Relaxed structures from a DFT study of interstitial O next to interstitial O in Si3N4 (P63/m)

They can include metastable forms and reference structures, such as a clean host or a free molecule. Learned potentials proposed many of the starting structures, and made any amorphous part.

A periodic cell (N96O2Si72), relaxed in HSE06:
170
Lattice="0 -13.1593 0 11.3963 -6.5797 0 -3.7988 6.5797 11.6104" pbc="T T T"
N 8.599 -15.3 0.702
Si 5.359 -14.676 0.684
Si 10.028 -14.302 0.7
N 5.197 -12.952 0.705
N 1.375 -11.183 0.722
N 8.967 -11.186 0.718
Si -0.209 -10.49 0.723
Si 7.383 -10.486 0.72
N -0.006 -8.779 0.708
N 7.58 -8.77 0.735
N 4.814 -8.731 0.727
Si 1.586 -8.105 0.725
Si 9.165 -8.099 0.737
Si 6.215 -7.718 0.729
N 1.414 -6.384 0.726
N 8.99 -6.37 0.74
N 5.185 -4.598 0.739
Si 3.586 -3.91 0.725
N 3.775 -2.193 0.705
Si 2.407 -1.141 0.729
N 1.007 -2.157 0.781
Si 7.77 -15.754 2.146
N 6.15 -15.14 2.147
N 10.1 -13.321 2.113
Si 5.168 -11.99 2.147
N 3.804 -10.946 2.148
N 10.383 -17.57 2.184
N 2.383 -13.345 2.176
Si 2.221 -11.623 2.166
Si 9.825 -11.62 2.16
N 6.582 -10.996 2.168
Si 4.005 -9.237 2.17
N 2.42 -8.554 2.172
N 9.999 -8.588 2.175
N 6.208 -6.764 2.186
Si 1.38 -5.438 2.175
Si 8.98 -5.418 2.186
Si 6.019 -5.037 2.188
N 0.017 -4.374 2.19
N 2.784 -4.42 2.172
Si 0.202 -2.667 2.209
N 7.615 -4.338 2.273
N 8.526 -14.977 3.483
Si 5.247 -14.648 3.549
Si 10.118 -14.23 3.584
N 5.156 -12.93 3.592
N 1.409 -11.176 3.619
N 8.979 -11.208 3.621
Si -0.179 -10.515 3.628
Si 7.388 -10.519 3.625
N -0.004 -8.804 3.593
N 7.581 -8.798 3.633
N 4.809 -8.739 3.622
Si 9.175 -8.157 3.624
Si 1.589 -8.11 3.623
Si 6.218 -7.742 3.621
N 1.44 -6.384 3.617
N 9.031 -6.429 3.603
N 5.167 -4.592 3.637
Si 3.554 -3.908 3.627
N 3.703 -2.195 3.588
Si 2.363 -1.121 3.63
N 0.971 -2.128 3.651
Si 7.674 -14.942 4.96
N -1.121 -6.743 5.029
N 6.011 -1.902 5.008
Si 5.162 -12.012 5.074
Si 2.212 -11.62 5.091
N 3.803 -10.957 5.075
N 6.582 -11.022 5.072
Si 3.997 -9.245 5.072
N 2.415 -8.555 5.071
N 6.196 -6.791 5.079
Si 9.178 -5.614 5.091
Si 1.363 -5.446 5.079
Si -1.544 -5.068 5.068
Si 5.923 -5.098 5.087
N 7.712 -4.527 5.12
N 0.026 -4.356 5.077
N 2.781 -4.418 5.083
Si 0.206 -2.657 5.101
N -1.393 -1.988 5.089
N 2.377 -0.188 5.09
N -0.888 2.02 5.083
N 8.203 -3.405 5.227
O 8.17 -13.872 6.004
N 5.164 -12.946 6.542
N 1.404 -11.15 6.547
N 9.009 -11.173 6.517
Si 7.399 -10.535 6.522
N -0.046 -8.758 6.479
N 7.58 -8.811 6.53
N 4.803 -8.75 6.521
Si 1.54 -8.108 6.51
Si 6.215 -7.76 6.53
Si -1.535 -7.698 6.534
N 1.438 -6.377 6.531
N 5.18 -4.599 6.54
Si 3.57 -3.905 6.535
N 1.003 -2.148 6.547
Si 5.341 -1.501 6.548
Si 2.403 -1.134 6.543
Si -0.203 -10.472 6.552
Si 9.176 -8.175 6.558
N 9.03 -6.448 6.568
N 3.768 -2.194 6.554
O 9.053 -15.654 7.123
Si 5.176 -12.001 7.99
N 3.808 -10.957 8.001
N 6.593 -11.012 7.979
Si 3.988 -9.243 7.97
N 2.4 -8.559 7.961
N -1.41 -6.764 8.008
N 6.182 -6.802 7.968
Si 1.384 -5.44 7.975
Si -1.577 -5.056 7.985
Si 6.009 -5.084 7.994
N 0.018 -4.387 7.984
N 2.785 -4.412 7.986
N 7.607 -4.44 7.996
Si 0.219 -2.678 7.998
N -1.38 -2.011 8.007
N 6.257 -1.986 7.969
N 2.391 -0.19 7.993
Si -2.385 1.111 8.005
Si 2.217 1.536 7.994
N -0.944 2.051 8.001
Si 7.832 -2.736 8.134
Si 7.39 -10.5 9.431
N -0.024 -8.791 9.418
N 7.586 -8.784 9.43
N 4.803 -8.747 9.418
Si 1.565 -8.112 9.408
Si -1.402 -7.74 9.436
Si 6.212 -7.743 9.422
N 1.408 -6.385 9.426
N -2.417 -4.595 9.435
N 5.175 -4.611 9.431
Si 3.59 -3.903 9.432
N 1.028 -2.164 9.442
N 3.81 -2.189 9.43
Si -2.216 -1.544 9.45
Si 5.406 -1.523 9.435
Si 2.43 -1.144 9.439
N 5.209 0.2 9.439
Si -0.202 2.648 9.439
N -2.401 0.178 9.456
N 1.397 1.986 9.453
N -2.815 4.416 9.569
Si 5.18 -12.009 10.891
N 3.809 -10.96 10.914
N 6.582 -10.996 10.885
Si 3.999 -9.242 10.867
N 2.408 -8.557 10.861
N -1.405 -6.778 10.89
N 6.188 -6.784 10.859
Si 1.377 -5.427 10.866
Si -1.586 -5.057 10.881
Si 6.006 -5.064 10.883
N 0.005 -4.381 10.878
N 2.78 -4.404 10.878
N 7.595 -4.392 10.912
Si 0.215 -2.669 10.888
N -1.374 -1.982 10.893
N 6.201 -1.976 10.91
N 2.401 -0.195 10.891
Si -2.42 1.143 10.894
Si 2.219 1.528 10.896
N -1.01 2.15 10.891
Si 7.786 -2.673 10.972

A periodic cell (N96O2Si72, charge -1, net moment 1 μB), relaxed in HSE06:
170
Lattice="0 -13.1593 0 11.3963 -6.5797 0 -3.7988 6.5797 11.6104" pbc="T T T"
N 8.606 -15.308 0.719
Si 5.374 -14.672 0.688
Si 10.028 -14.306 0.707
N 5.201 -12.948 0.704
N 1.367 -11.195 0.719
N 8.967 -11.189 0.721
Si -0.212 -10.49 0.725
Si 7.386 -10.484 0.721
N 0 -8.779 0.71
N 7.587 -8.769 0.734
N 4.822 -8.744 0.723
Si 1.592 -8.105 0.728
Si 9.174 -8.094 0.733
Si 6.219 -7.722 0.729
N 1.42 -6.384 0.736
N 8.994 -6.366 0.746
N 5.186 -4.601 0.748
Si 3.592 -3.905 0.731
N 1.006 -2.165 0.749
N 3.788 -2.188 0.709
Si 2.405 -1.149 0.713
N 6.186 -15.116 2.149
N 10.08 -13.327 2.123
Si 5.159 -11.979 2.141
N 3.782 -10.949 2.143
N 10.373 -17.556 2.185
Si 7.794 -15.776 2.178
N 2.378 -13.351 2.166
Si 2.198 -11.632 2.172
Si 9.825 -11.623 2.163
N 6.578 -10.988 2.167
Si 4.007 -9.247 2.164
N 10.008 -8.552 2.182
N 2.433 -8.546 2.172
N 6.199 -6.773 2.186
Si 1.388 -5.425 2.178
Si 8.971 -5.41 2.198
Si 6.014 -5.043 2.208
N 0.015 -4.371 2.194
N 2.788 -4.406 2.178
N 7.604 -4.345 2.246
Si 0.204 -2.659 2.19
Si 5.272 -14.625 3.538
N 8.603 -15.105 3.552
Si 10.129 -14.236 3.594
N 5.139 -12.911 3.58
N 1.367 -11.193 3.63
N 8.978 -11.21 3.621
Si -0.212 -10.482 3.64
Si 7.392 -10.51 3.624
N 0.029 -8.782 3.583
N 4.824 -8.775 3.611
N 7.596 -8.79 3.628
Si 1.613 -8.092 3.625
Si 9.181 -8.111 3.636
Si 6.216 -7.757 3.617
N 1.456 -6.368 3.62
N 9 -6.381 3.642
Si 3.575 -3.905 3.636
N 3.73 -2.189 3.584
N 0.985 -2.131 3.636
Si 2.379 -1.126 3.622
N 5.166 -4.616 3.662
Si 7.745 -15.024 5.016
N -1.099 -6.728 5.021
N 6.058 -1.821 4.979
Si 5.158 -12.01 5.069
Si 2.194 -11.622 5.093
N 3.79 -10.962 5.072
N 6.582 -11.017 5.07
Si 4.015 -9.257 5.071
N 2.457 -8.528 5.065
N 6.155 -6.841 5.076
Si 9.03 -5.475 5.114
Si 1.374 -5.428 5.079
Si -1.537 -5.062 5.066
Si 5.939 -5.14 5.128
N 2.78 -4.395 5.086
N 0.031 -4.347 5.077
Si 0.213 -2.648 5.09
N -1.382 -1.982 5.082
N 2.381 -0.19 5.082
N -1.03 2.19 5.094
N 7.56 -4.546 5.267
N 7.661 -3.337 5.879
O 8.238 -13.925 6.05
N 5.161 -12.941 6.536
N 1.368 -11.159 6.536
N 9.012 -11.178 6.516
Si 7.407 -10.532 6.521
N 4.819 -8.785 6.529
N 7.6 -8.81 6.53
N 0.03 -8.721 6.466
Si 1.597 -8.082 6.509
Si 9.192 -8.144 6.547
Si 6.219 -7.78 6.532
Si -1.467 -7.683 6.54
N 1.469 -6.355 6.532
Si 3.576 -3.905 6.545
N 3.781 -2.192 6.535
N 1.009 -2.141 6.54
Si 5.358 -1.501 6.526
Si 2.415 -1.135 6.535
Si -0.239 -10.42 6.568
N 9.059 -6.427 6.556
N 5.149 -4.638 6.567
O -2.129 -9.087 7.197
Si 7.831 -2.799 7.938
N 6.254 -1.99 7.947
Si 5.172 -12.005 7.986
N 3.796 -10.966 7.998
N 6.591 -11.012 7.976
Si 4 -9.256 7.981
N 2.426 -8.547 7.969
N 6.177 -6.827 7.972
N -1.364 -6.744 8.009
Si 1.388 -5.428 7.98
Si 6.02 -5.105 8.004
Si -1.567 -5.049 7.984
N 0.023 -4.374 7.983
N 2.774 -4.387 7.997
Si 0.226 -2.668 7.992
N -1.373 -2.005 8.002
N 2.391 -0.193 7.989
Si -2.366 1.084 8.024
Si 2.198 1.533 7.986
N -0.919 2.019 8.018
N 7.624 -4.506 8.113
Si 7.39 -10.506 9.43
N -0.024 -8.795 9.415
N 4.816 -8.766 9.431
N 7.594 -8.794 9.435
Si 1.564 -8.113 9.408
Si -1.436 -7.77 9.402
Si 6.219 -7.754 9.428
N 1.421 -6.383 9.424
N -2.416 -4.598 9.433
N 5.17 -4.626 9.438
Si 3.597 -3.9 9.434
N 1.031 -2.162 9.443
N 3.82 -2.186 9.426
Si 5.426 -1.527 9.417
Si 2.438 -1.145 9.436
N 5.214 0.199 9.437
Si -0.2 2.644 9.446
Si -2.206 -1.559 9.454
N -2.37 0.154 9.478
N 1.404 1.987 9.46
N -2.854 4.401 9.485
Si 5.182 -12.013 10.892
N 3.812 -10.963 10.914
N 6.583 -10.999 10.885
Si 4.005 -9.247 10.881
N 2.416 -8.554 10.862
N -1.419 -6.796 10.871
N 6.192 -6.791 10.865
Si 1.382 -5.428 10.863
Si -1.589 -5.075 10.877
Si 6.013 -5.066 10.886
N 0.004 -4.392 10.874
N 2.779 -4.397 10.881
N 7.598 -4.399 10.934
Si 0.22 -2.679 10.885
Si 7.791 -2.675 10.913
N -1.37 -1.999 10.901
N 6.202 -1.978 10.903
N 2.404 -0.197 10.892
Si -2.417 1.142 10.9
Si 2.223 1.527 10.903
N -1.007 2.151 10.901

A periodic cell (N96O2Si72, charge -2), relaxed in HSE06:
170
Lattice="0 -13.1593 0 11.3963 -6.5797 0 -3.7988 6.5797 11.6104" pbc="T T T"
N 8.602 -15.316 0.721
Si 5.367 -14.677 0.689
Si 10.024 -14.316 0.709
N 5.207 -12.95 0.705
N 1.374 -11.206 0.701
N 8.953 -11.198 0.728
Si -0.203 -10.501 0.716
Si 7.377 -10.483 0.725
N 0.001 -8.786 0.708
N 4.813 -8.744 0.722
Si 1.592 -8.108 0.73
Si 9.155 -8.094 0.748
Si 6.208 -7.719 0.733
N 1.422 -6.387 0.741
N 8.988 -6.366 0.749
N 5.183 -4.598 0.743
Si 3.586 -3.902 0.722
N 3.781 -2.19 0.7
Si 2.388 -1.151 0.662
N 7.57 -8.769 0.752
N 0.992 -2.172 0.772
N 6.187 -15.118 2.148
N 2.386 -13.357 2.139
N 10.066 -13.336 2.124
Si 5.164 -11.988 2.146
N 3.792 -10.952 2.144
N 10.381 -17.567 2.176
Si 7.795 -15.776 2.19
Si 2.207 -11.64 2.152
Si 9.819 -11.629 2.166
N 6.574 -10.985 2.175
Si 4.009 -9.247 2.168
N 2.433 -8.55 2.173
N 9.998 -8.55 2.195
N 6.189 -6.765 2.185
Si 1.388 -5.423 2.18
Si 8.97 -5.409 2.204
Si 6.011 -5.034 2.208
N 0.009 -4.373 2.211
N 2.788 -4.404 2.176
N 7.603 -4.346 2.242
Si 0.197 -2.657 2.207
N 8.599 -15.131 3.571
Si 5.299 -14.639 3.558
Si 10.112 -14.246 3.6
N 5.156 -12.921 3.588
N 1.386 -11.188 3.611
N 8.976 -11.196 3.618
Si -0.2 -10.491 3.629
Si 7.39 -10.496 3.626
N 0.026 -8.784 3.574
N 4.826 -8.761 3.613
N 7.589 -8.776 3.638
Si 1.609 -8.093 3.623
Si 9.175 -8.097 3.646
Si 6.214 -7.73 3.628
N 1.466 -6.367 3.62
Si 3.581 -3.903 3.634
N 3.743 -2.186 3.584
N 0.989 -2.119 3.641
Si 2.393 -1.123 3.602
N 8.988 -6.371 3.65
N 5.172 -4.602 3.66
N -1.078 -6.698 4.999
N 6.085 -1.876 4.99
Si 7.777 -15.132 5.084
Si 5.169 -12.012 5.071
Si 2.208 -11.619 5.077
N 3.803 -10.958 5.068
N 6.585 -11.008 5.072
Si 4.018 -9.251 5.069
N 2.457 -8.531 5.061
N 6.167 -6.796 5.078
Si 9.019 -5.455 5.133
Si 1.375 -5.423 5.078
Si 5.992 -5.064 5.135
Si -1.53 -5.039 5.058
N 2.783 -4.391 5.086
N 0.041 -4.328 5.082
Si 0.219 -2.629 5.095
N -1.382 -1.975 5.086
N 2.399 -0.184 5.066
N -0.982 2.142 5.076
N 7.597 -4.503 5.327
O 8.293 -13.956 6.042
N 7.975 -3.32 6.043
N 0.019 -8.729 6.418
N 5.176 -12.95 6.531
N 1.388 -11.16 6.529
N 9.02 -11.143 6.505
Si 7.409 -10.515 6.519
Si -0.219 -10.436 6.539
N 4.819 -8.771 6.524
N 7.595 -8.793 6.531
Si 1.587 -8.085 6.501
Si 6.217 -7.753 6.525
Si -1.439 -7.616 6.541
N 1.469 -6.354 6.53
Si 3.582 -3.901 6.545
N 3.784 -2.188 6.529
N 1.012 -2.105 6.538
Si 5.376 -1.52 6.524
Si 2.432 -1.124 6.525
Si 9.192 -8.135 6.551
N 9.074 -6.428 6.566
N 5.159 -4.615 6.575
O -2.007 -8.817 7.573
Si 7.866 -2.839 7.873
N 6.26 -2.009 7.94
Si 5.182 -12.012 7.983
N 3.807 -10.966 7.993
N 6.595 -11.008 7.971
Si 3.997 -9.252 7.975
N 2.416 -8.552 7.964
N 6.158 -6.825 7.976
N -1.276 -6.647 7.989
Si 1.383 -5.422 7.979
Si 6.019 -5.099 8.016
Si -1.541 -4.987 7.978
N 2.777 -4.386 7.994
N 0.05 -4.327 7.976
Si 0.239 -2.632 7.992
N -1.373 -2.003 8.005
N 2.406 -0.189 7.986
Si -2.373 1.084 8.025
Si 2.21 1.534 7.983
N -0.936 2.045 7.991
N 7.614 -4.536 8.18
Si -1.518 -7.856 9.243
Si 7.393 -10.502 9.425
N -0.027 -8.802 9.402
N 4.808 -8.768 9.43
N 7.589 -8.789 9.433
Si 1.545 -8.112 9.406
Si 6.21 -7.754 9.425
N 1.437 -6.379 9.422
N -2.41 -4.572 9.423
Si 3.591 -3.899 9.437
N 3.822 -2.187 9.425
Si 5.443 -1.544 9.413
Si 2.449 -1.141 9.437
N 5.225 0.191 9.435
Si -0.203 2.648 9.432
N 5.155 -4.635 9.451
N 1.032 -2.142 9.45
Si -2.207 -1.558 9.457
N -2.355 0.153 9.482
N 1.399 1.975 9.451
N -2.944 4.387 9.552
N -1.441 -6.83 10.809
Si 5.182 -12.019 10.889
N 3.811 -10.967 10.906
N 6.584 -11.004 10.879
Si 3.998 -9.248 10.882
N 2.409 -8.558 10.86
N 6.182 -6.801 10.867
Si 1.378 -5.432 10.862
Si -1.591 -5.12 10.85
Si 6.001 -5.077 10.894
N -0.002 -4.401 10.867
N 2.768 -4.389 10.885
Si 0.215 -2.688 10.884
N -1.371 -2.001 10.903
N 6.16 -2.002 10.929
N 2.408 -0.195 10.895
Si -2.423 1.141 10.903
Si 2.219 1.527 10.9
N -1.008 2.145 10.892
N 7.582 -4.42 10.979
Si 7.751 -2.692 10.956

A periodic cell (N96O2Si72), relaxed in DD-r2SCAN (24.8% exact exchange):
170
Lattice="0 -13.1054 0 11.3496 -6.5527 0 -3.7832 6.5527 11.5686" pbc="T T T"
N 8.565 -15.239 0.699
Si 5.339 -14.613 0.681
Si 9.988 -14.246 0.697
N 5.179 -12.896 0.702
N 1.375 -11.138 0.719
N 8.936 -11.141 0.715
Si -0.202 -10.447 0.719
Si 7.359 -10.444 0.717
N -0.002 -8.743 0.704
N 4.796 -8.697 0.724
N 7.552 -8.734 0.732
Si 1.583 -8.069 0.722
Si 9.13 -8.063 0.734
Si 6.191 -7.689 0.726
N 1.412 -6.355 0.723
N 8.956 -6.341 0.737
N 5.169 -4.58 0.736
Si 3.578 -3.894 0.722
N 3.763 -2.184 0.701
Si 2.398 -1.139 0.726
N 1.004 -2.149 0.778
Si 7.739 -15.688 2.138
N 6.125 -15.077 2.138
N 10.062 -13.269 2.105
Si 5.152 -11.939 2.139
N 3.791 -10.901 2.141
N 10.345 -17.497 2.175
N 2.377 -13.293 2.168
Si 2.216 -11.578 2.158
Si 9.789 -11.576 2.152
N 6.561 -10.95 2.16
Si 3.99 -9.199 2.162
N 9.959 -8.551 2.166
N 2.412 -8.518 2.163
N 6.186 -6.738 2.177
Si 1.38 -5.413 2.166
Si 8.948 -5.393 2.178
Si 5.999 -5.018 2.18
N 0.02 -4.356 2.182
N 2.778 -4.401 2.163
Si 0.201 -2.656 2.2
N 7.587 -4.319 2.263
N 8.492 -14.916 3.471
Si 5.227 -14.586 3.535
Si 10.078 -14.174 3.57
N 5.138 -12.876 3.579
N 8.947 -11.165 3.607
N 1.409 -11.131 3.606
Si -0.172 -10.471 3.614
Si 7.364 -10.477 3.612
N 0 -8.767 3.58
N 7.553 -8.762 3.619
N 4.791 -8.705 3.609
Si 1.586 -8.074 3.61
Si 9.14 -8.121 3.61
Si 6.194 -7.712 3.607
N 1.437 -6.355 3.604
N 8.997 -6.4 3.591
N 5.152 -4.574 3.624
Si 3.546 -3.892 3.613
N 3.691 -2.186 3.575
N 0.968 -2.121 3.637
Si 2.354 -1.119 3.616
Si 7.642 -14.877 4.94
N -1.118 -6.719 5.01
Si -1.533 -5.051 5.049
N 5.987 -1.893 4.989
Si 5.146 -11.961 5.055
Si 2.207 -11.575 5.072
N 6.56 -10.975 5.053
N 3.791 -10.912 5.056
Si 3.982 -9.207 5.053
N 2.407 -8.518 5.052
N 6.174 -6.765 5.06
Si 9.144 -5.587 5.072
Si 1.365 -5.42 5.06
Si 5.903 -5.079 5.068
N 7.682 -4.51 5.101
N 2.776 -4.397 5.064
N 0.03 -4.339 5.058
Si 0.206 -2.646 5.082
N -1.386 -1.98 5.07
N 2.371 -0.19 5.07
N -0.882 2.016 5.064
N 8.167 -3.39 5.209
O 8.136 -13.815 5.981
N 5.146 -12.891 6.517
N 1.404 -11.107 6.522
N 8.978 -11.129 6.493
Si 7.376 -10.493 6.498
Si -0.196 -10.429 6.527
N 7.553 -8.775 6.506
N -0.042 -8.723 6.456
N 4.786 -8.715 6.497
Si 1.537 -8.072 6.486
Si 9.141 -8.138 6.534
Si -1.527 -7.668 6.511
Si 6.191 -7.73 6.506
N 8.996 -6.419 6.543
N 1.435 -6.348 6.507
N 5.165 -4.58 6.516
Si 3.562 -3.888 6.512
N 3.756 -2.185 6.529
N 1 -2.14 6.523
Si 5.321 -1.493 6.523
Si 2.394 -1.132 6.518
O 9.014 -15.584 7.099
N 6.572 -10.966 7.949
Si 3.973 -9.205 7.941
N 2.392 -8.522 7.932
N 6.16 -6.776 7.939
Si 1.384 -5.415 7.946
N 6.234 -1.976 7.939
Si 5.16 -11.951 7.96
N 3.796 -10.912 7.971
N -1.402 -6.738 7.979
Si 5.99 -5.065 7.965
Si -1.566 -5.037 7.956
N 0.021 -4.368 7.955
N 2.78 -4.392 7.957
N 7.58 -4.421 7.967
Si 0.219 -2.667 7.969
N -1.373 -2 7.977
N 2.385 -0.192 7.964
Si -2.37 1.109 7.975
Si 2.212 1.527 7.964
N -0.937 2.046 7.971
Si 7.802 -2.724 8.105
Si 7.366 -10.457 9.396
N -0.021 -8.754 9.383
N 4.785 -8.713 9.384
N 7.558 -8.748 9.395
Si 1.561 -8.076 9.374
Si -1.395 -7.71 9.402
Si 6.188 -7.713 9.387
N 1.406 -6.356 9.391
N -2.402 -4.576 9.401
N 5.16 -4.593 9.396
Si 3.581 -3.888 9.397
N 1.025 -2.157 9.407
N 3.798 -2.18 9.396
Si -2.205 -1.535 9.415
Si 5.387 -1.514 9.4
Si 2.421 -1.141 9.404
N -2.388 0.18 9.421
N 5.191 0.202 9.405
N 1.397 1.977 9.418
Si -0.195 2.637 9.404
N -2.801 4.396 9.534
N 6.56 -10.95 10.845
Si 3.984 -9.204 10.827
N 2.4 -8.521 10.821
N 6.167 -6.759 10.819
Si 1.376 -5.402 10.826
Si -1.576 -5.038 10.841
Si 5.986 -5.046 10.844
N 0.009 -4.363 10.838
N 2.774 -4.385 10.839
Si 0.215 -2.657 10.848
Si 5.164 -11.958 10.851
N 3.797 -10.915 10.874
N -1.397 -6.752 10.851
N 7.567 -4.374 10.873
Si 7.755 -2.662 10.931
N -1.367 -1.972 10.853
N 6.177 -1.967 10.87
N 2.395 -0.196 10.851
Si -2.405 1.141 10.854
Si 2.214 1.52 10.856
N -1 2.143 10.851

A periodic cell (N96O2Si72, charge -1, net moment 1 μB), relaxed in DD-r2SCAN (24.8% exact exchange):
170
Lattice="0 -13.1054 0 11.3496 -6.5527 0 -3.7832 6.5527 11.5686" pbc="T T T"
N 8.568 -15.247 0.717
Si 5.35 -14.61 0.686
Si 9.985 -14.25 0.704
N 5.179 -12.893 0.701
N 1.363 -11.149 0.717
N 8.932 -11.145 0.719
Si -0.21 -10.448 0.722
Si 7.357 -10.442 0.718
N -0.001 -8.743 0.707
N 4.799 -8.71 0.72
N 7.555 -8.734 0.731
Si 1.583 -8.07 0.726
Si 9.134 -8.059 0.73
Si 6.191 -7.693 0.726
N 1.413 -6.356 0.733
N 8.956 -6.339 0.744
N 5.165 -4.584 0.744
Si 3.578 -3.89 0.727
N 0.999 -2.158 0.748
N 3.772 -2.18 0.706
Si 2.392 -1.146 0.711
N 6.157 -15.054 2.141
N 10.037 -13.277 2.115
Si 5.139 -11.928 2.134
N 3.766 -10.905 2.137
N 10.331 -17.483 2.177
Si 7.758 -15.712 2.17
N 2.367 -13.299 2.159
Si 2.189 -11.587 2.164
Si 9.785 -11.58 2.156
N 6.552 -10.942 2.16
Si 3.987 -9.209 2.157
N 2.42 -8.51 2.164
N 9.964 -8.517 2.174
N 6.173 -6.748 2.178
Si 1.383 -5.402 2.17
Si 8.935 -5.386 2.191
Si 5.989 -5.025 2.199
N 0.013 -4.354 2.185
N 2.777 -4.387 2.169
N 7.571 -4.328 2.234
Si 0.199 -2.649 2.183
N 8.564 -15.044 3.54
Si 5.247 -14.565 3.526
Si 10.086 -14.181 3.581
N 5.118 -12.858 3.567
N 8.942 -11.166 3.608
N 1.362 -11.149 3.617
Si 7.364 -10.468 3.612
Si -0.21 -10.439 3.627
N 7.564 -8.755 3.615
N 0.028 -8.746 3.57
N 4.801 -8.741 3.599
Si 1.605 -8.057 3.612
Si 9.141 -8.076 3.623
Si 6.188 -7.728 3.604
N 8.963 -6.353 3.629
N 1.449 -6.34 3.607
N 5.145 -4.598 3.646
Si 3.561 -3.89 3.621
N 3.713 -2.18 3.57
N 0.977 -2.125 3.624
Si 2.365 -1.125 3.609
Si 7.705 -14.957 4.994
N 2.443 -8.493 5.047
N -1.099 -6.705 5.003
Si -1.53 -5.045 5.048
N 6.027 -1.817 4.961
Si 5.138 -11.959 5.051
Si 2.186 -11.578 5.074
N 6.556 -10.971 5.052
N 3.774 -10.918 5.053
Si 3.995 -9.219 5.052
N 6.129 -6.815 5.057
Si 8.992 -5.451 5.096
Si 1.371 -5.403 5.061
Si 5.916 -5.119 5.105
N 2.771 -4.375 5.068
N 0.031 -4.33 5.059
Si 0.208 -2.638 5.072
N -1.38 -1.975 5.064
N 2.371 -0.192 5.063
N -1.026 2.184 5.076
N 7.529 -4.529 5.235
N 7.627 -3.322 5.854
O 8.198 -13.865 6.023
N 0.029 -8.687 6.445
N 5.139 -12.887 6.513
N 1.365 -11.116 6.512
N 8.978 -11.134 6.492
Si 7.379 -10.49 6.498
Si -0.233 -10.379 6.542
N 4.797 -8.75 6.505
N 7.568 -8.774 6.506
Si 9.153 -8.109 6.524
Si 1.588 -8.047 6.486
Si -1.466 -7.653 6.518
Si 6.192 -7.75 6.508
N 9.022 -6.4 6.533
N 1.46 -6.327 6.508
N 5.132 -4.618 6.541
Si 3.565 -3.89 6.521
N 3.764 -2.183 6.513
N 1.002 -2.134 6.516
Si 5.334 -1.493 6.503
Si 2.402 -1.134 6.511
O -2.132 -9.042 7.171
N 6.566 -10.966 7.947
N 2.414 -8.511 7.94
N 6.152 -6.801 7.943
Si 7.799 -2.787 7.917
N 6.228 -1.98 7.918
Si 5.152 -11.954 7.957
N 3.781 -10.922 7.969
Si 3.981 -9.219 7.952
N -1.361 -6.718 7.981
Si 1.384 -5.404 7.95
Si 5.997 -5.086 7.974
Si -1.56 -5.03 7.956
N 0.023 -4.356 7.954
N 2.766 -4.37 7.967
Si 0.222 -2.657 7.963
N -1.371 -1.997 7.973
N 2.381 -0.195 7.96
Si -2.355 1.081 7.994
Si 2.19 1.523 7.957
N -0.917 2.017 7.987
N 7.594 -4.487 8.081
Si 7.362 -10.464 9.396
N -0.024 -8.758 9.381
N 7.562 -8.758 9.401
N 4.793 -8.732 9.397
Si 1.557 -8.077 9.374
Si -1.431 -7.739 9.37
Si 6.191 -7.724 9.393
N 1.414 -6.354 9.39
N -2.405 -4.579 9.399
N 5.151 -4.608 9.404
Si 3.584 -3.885 9.4
N 1.024 -2.155 9.409
N 3.804 -2.178 9.392
Si -2.199 -1.55 9.42
Si 5.403 -1.519 9.384
Si 2.426 -1.143 9.402
N -2.36 0.156 9.443
N 5.192 0.2 9.403
N 1.399 1.977 9.425
Si -0.197 2.633 9.411
N -2.842 4.382 9.456
N 6.557 -10.953 10.846
Si 3.985 -9.209 10.842
N 2.403 -8.518 10.823
N -1.413 -6.769 10.833
N 6.166 -6.766 10.826
Si 1.377 -5.404 10.824
Si -1.582 -5.056 10.838
Si 5.988 -5.049 10.846
N 0.003 -4.373 10.835
N 2.769 -4.379 10.841
Si 0.216 -2.668 10.846
Si 5.161 -11.962 10.853
N 3.795 -10.919 10.873
N 7.566 -4.382 10.894
Si 7.756 -2.665 10.876
N -1.367 -1.99 10.862
N 6.174 -1.97 10.864
N 2.393 -0.199 10.852
Si -2.406 1.138 10.86
Si 2.213 1.518 10.863
N -1.002 2.144 10.86
